Relaxed point defects in Ni5Pd7 (C2/m)

Each is one defect in a periodic cell, named by the atoms that it adds and removes. Nearby atoms may have rearranged, and its site needn't be the most stable one. Unless it was free, the lattice is the bulk crystal's, which may come from another functional.

One Ni vacancy (Ni24Pd35, net moment 33 μB), relaxed in r2SCAN:
59
Lattice="-6.8011 6.7917 -0.0449 -13.6022 0 -0.0898 -6.3846 0 8.6645" pbc="T T T"
Ni -13.602 2.813 -0.09
Ni -13.602 5.454 -0.09
Pd -8.98 0 0.031
Ni -6.801 1.338 -0.045
Pd -8.977 2.701 0.035
Ni -6.801 3.979 -0.045
Pd -15.778 4.09 -0.01
Pd -2.042 1.342 0.11
Pd -8.843 5.449 0.065
Pd -17.524 4.095 2.049
Pd -19.958 5.44 2.03
Pd -10.739 0 2.082
Pd -13.157 1.352 2.074
Pd -3.883 1.367 2.143
Pd -10.723 2.696 2.094
Pd -13.111 4.087 2.133
Pd -10.684 5.425 2.098
Ni -15.272 0 2.218
Pd -6.297 0 2.182
Ni -8.463 1.341 2.229
Ni -15.264 2.748 2.192
Pd -6.31 2.705 2.178
Ni -8.463 4.044 2.237
Ni -15.264 5.45 2.184
Ni -12.307 0 4.212
Pd -16.794 2.736 4.242
Ni -12.295 2.695 4.216
Ni -19.096 4.097 4.171
Ni -21.312 5.428 4.236
Pd -16.794 5.447 4.242
Ni -12.277 5.428 4.249
Pd -3.192 0 4.332
Pd -9.993 1.345 4.287
Ni -14.511 1.364 4.281
Ni -5.476 1.364 4.294
Ni -14.493 4.097 4.314
Pd -9.993 4.056 4.287
Ni -7.68 0 4.363
Ni -7.692 2.695 4.359
Ni -11.524 1.341 6.345
Ni -18.325 2.748 6.293
Ni -11.523 4.044 6.338
Ni -18.325 5.45 6.3
Pd -13.689 0 6.393
Ni -4.715 0 6.356
Pd -16.103 1.367 6.432
Pd -13.677 2.705 6.396
Pd -20.478 4.087 6.351
Pd -16.065 4.095 6.436
Pd -22.905 5.425 6.387
Pd -9.248 0 6.493
Pd -6.83 1.352 6.5
Pd -9.264 2.696 6.481
Pd -13.631 5.44 6.455
Pd -24.746 5.449 8.42
Pd -11.007 0 8.544
Pd -17.944 1.342 8.465
Pd -11.01 2.701 8.54
Pd -17.811 4.09 8.495
